Relaxed structures: F-43m LiZnP(110) on P42/mnm SnO2(100)

2 cells of LiZnP(110) on 3 of SnO2(100), with [001] along [01-1]; the film is strained by +2.3% and −2.4% in the plane and +0.2% along its normal. The learned potential PET-MAD placed the film on the substrate, for up to three pairs of terminations. DFT then relaxed up to 6 Å on each side of the interface, with the rest of the substrate held and the rest of the film rigid, and the same atoms of each slab alone.

The interface (22 Li, 48 O, 22 P, 24 Sn and 22 Zn atoms), relaxed in r2SCAN+rVV10:
138
Lattice="3.2048 4.7519 0 -6.4097 4.7519 0 0 0 53.76" pbc="T T F"
O -0.001 1.725 6.586
O -3.206 6.477 6.586
O -0.001 6.477 6.586
Sn -1.603 2.321 7.62
Sn -4.808 7.073 7.62
Sn -1.603 7.073 7.62
O -3.205 3.425 8.48
O 0 3.425 8.48
O -3.205 8.177 8.48
O -4.809 5.725 9.138
O -1.604 5.725 9.138
O 1.601 5.725 9.138
Sn -0.001 0.005 10.022
Sn -3.206 4.757 10.022
Sn -0.001 4.757 10.022
O -4.809 3.822 10.93
O -1.604 3.822 10.93
O 1.601 3.822 10.93
O 0 1.451 11.481
O -3.205 6.203 11.481
O 0 6.203 11.481
Sn -1.602 2.376 12.394
Sn 1.602 2.376 12.394
Sn -1.602 7.128 12.394
O -3.205 3.299 13.318
O 0 3.3 13.318
O -3.205 8.052 13.318
O -4.807 5.676 13.847
O -1.602 5.676 13.847
O 1.602 5.676 13.847
Sn 0 0 14.77
Sn -3.205 4.752 14.77
Sn 0 4.752 14.77
O -4.807 3.828 15.694
O -1.602 3.828 15.694
O 1.602 3.828 15.694
O 0 1.452 16.223
O -3.205 6.204 16.223
O 0 6.204 16.223
Sn -1.602 2.376 17.146
Sn 1.602 2.376 17.146
Sn -1.602 7.128 17.146
O -3.205 3.299 18.07
O 0 3.3 18.07
O -3.205 8.052 18.07
O -4.807 5.676 18.599
O -1.602 5.676 18.599
O 1.602 5.676 18.599
Sn 0 0 19.522
Sn -3.205 4.752 19.522
Sn 0 4.752 19.522
O -4.804 3.836 20.447
O -1.602 3.828 20.446
O 1.602 3.847 20.459
O -0.007 6.238 20.93
O 0.029 1.433 21
O -3.21 6.212 20.975
Sn -1.6 2.337 21.873
Sn 1.607 2.421 21.929
Sn -1.599 7.128 21.875
O -3.178 3.275 22.845
O -0.06 3.294 22.822
O -3.171 8.057 22.843
O 1.521 5.623 23.314
O -4.704 5.681 23.353
O -1.52 5.725 23.361
Sn -3.136 4.779 24.154
Sn -0.005 0.049 24.309
Sn 0.047 4.685 24.404
O 1.017 3.163 25.268
O -1.701 4.429 25.515
O -4.275 3.801 25.62
Li -0.003 2.048 26.32
Li -2.705 3.398 26.692
Zn 1.997 3.642 26.916
P 0.997 5.803 26.857
P -2.074 8.041 26.867
Zn -1.323 5.827 27.147
P 1.058 2.188 28.766
Zn -4.614 4.554 28.806
Zn -1.365 2.236 28.878
P -2.193 4.547 28.933
Li 0.286 4.548 28.863
Li -2.968 6.867 28.982
Li 0.305 1.02 30.838
Li -2.951 3.364 30.902
Zn 1.821 3.384 30.85
Zn -1.357 5.764 30.892
P 1.058 5.76 30.866
P -2.173 8.145 30.873
Zn -1.368 2.198 32.884
P 1.045 2.2 32.884
Zn -4.573 4.574 32.884
P -2.16 4.576 32.884
Li 0.272 4.565 32.884
Li -2.933 6.941 32.884
Li 0.272 1.001 34.899
Li -2.933 3.377 34.899
Zn 1.837 3.386 34.899
Zn -1.368 5.762 34.899
P 1.045 5.764 34.899
P -2.16 8.14 34.899
Zn -1.368 2.198 36.914
P 1.045 2.2 36.914
Zn -4.573 4.574 36.914
P -2.16 4.576 36.914
Li 0.272 4.565 36.915
Li -2.933 6.941 36.915
Li 0.272 1.001 38.93
Li -2.933 3.377 38.93
Zn 1.837 3.386 38.93
Zn -1.368 5.762 38.93
P 1.045 5.764 38.93
P -2.16 8.14 38.93
Zn -1.368 2.198 40.945
P 1.045 2.2 40.945
Zn -4.573 4.574 40.945
P -2.16 4.576 40.945
Li 0.272 4.565 40.945
Li -2.933 6.941 40.945
Zn 1.844 3.397 42.941
Zn -1.361 5.773 42.941
P 1.051 5.769 42.934
P -2.154 8.145 42.934
Li 0.279 1.004 42.952
Li -2.926 3.38 42.952
Li 0.24 4.53 44.888
Li -2.965 6.906 44.888
Zn -1.393 2.159 44.993
P 1.026 2.171 44.994
Zn -4.598 4.535 44.993
P -2.179 4.547 44.994
Zn 2.039 3.667 46.55
Zn -1.166 6.043 46.55
P 1.08 5.749 46.989
P -2.125 8.125 46.989
Li 0.347 1.02 47.17
Li -2.858 3.396 47.17

The strained slab of F-43m LiZnP(110) alone (22 Li, 22 P and 22 Zn atoms), relaxed in r2SCAN+rVV10:
66
Lattice="3.2048 4.7519 0 -6.4097 4.7519 0 0 0 33.6" pbc="T T F"
Li 0.391 1.049 6.503
Li -2.813 3.424 6.501
P 1.11 5.764 6.702
P -2.095 8.141 6.702
Zn 2.071 3.685 7.166
Zn -1.134 6.061 7.167
Zn -1.36 2.178 8.701
P 1.057 2.189 8.719
Zn -4.565 4.554 8.701
P -2.148 4.565 8.719
Li 0.277 4.557 8.808
Li -2.928 6.932 8.808
Li 0.318 1.02 10.755
Li -2.887 3.396 10.754
Zn 1.875 3.409 10.775
Zn -1.33 5.785 10.775
P 1.081 5.777 10.775
P -2.124 8.153 10.775
Zn -1.337 2.208 12.772
P 1.077 2.211 12.772
Zn -4.542 4.584 12.772
P -2.128 4.587 12.772
Li 0.304 4.576 12.772
Li -2.901 6.952 12.772
Li 0.304 1.012 14.788
Li -2.901 3.388 14.788
Zn 1.868 3.396 14.787
Zn -1.337 5.772 14.787
P 1.077 5.775 14.787
P -2.128 8.151 14.787
Zn -1.337 2.208 16.803
P 1.077 2.211 16.803
Zn -4.542 4.584 16.803
P -2.128 4.587 16.803
Li 0.304 4.576 16.803
Li -2.901 6.952 16.803
Li 0.304 1.012 18.818
Li -2.901 3.388 18.818
Zn 1.868 3.396 18.818
Zn -1.337 5.772 18.818
P 1.077 5.775 18.818
P -2.128 8.151 18.818
Zn -1.337 2.208 20.833
P 1.077 2.211 20.833
Zn -4.542 4.584 20.833
P -2.128 4.587 20.833
Li 0.304 4.576 20.833
Li -2.901 6.952 20.833
Li 0.311 1.014 22.84
Li -2.894 3.39 22.84
Zn 1.875 3.407 22.829
Zn -1.33 5.783 22.829
P 1.082 5.779 22.823
P -2.123 8.155 22.823
Li 0.271 4.541 24.777
Li -2.934 6.917 24.777
Zn -1.362 2.169 24.881
P 1.057 2.181 24.883
Zn -4.566 4.545 24.881
P -2.148 4.557 24.883
Zn 2.071 3.677 26.438
Zn -1.134 6.053 26.438
P 1.111 5.759 26.877
P -2.094 8.135 26.877
Li 0.379 1.03 27.058
Li -2.826 3.406 27.058
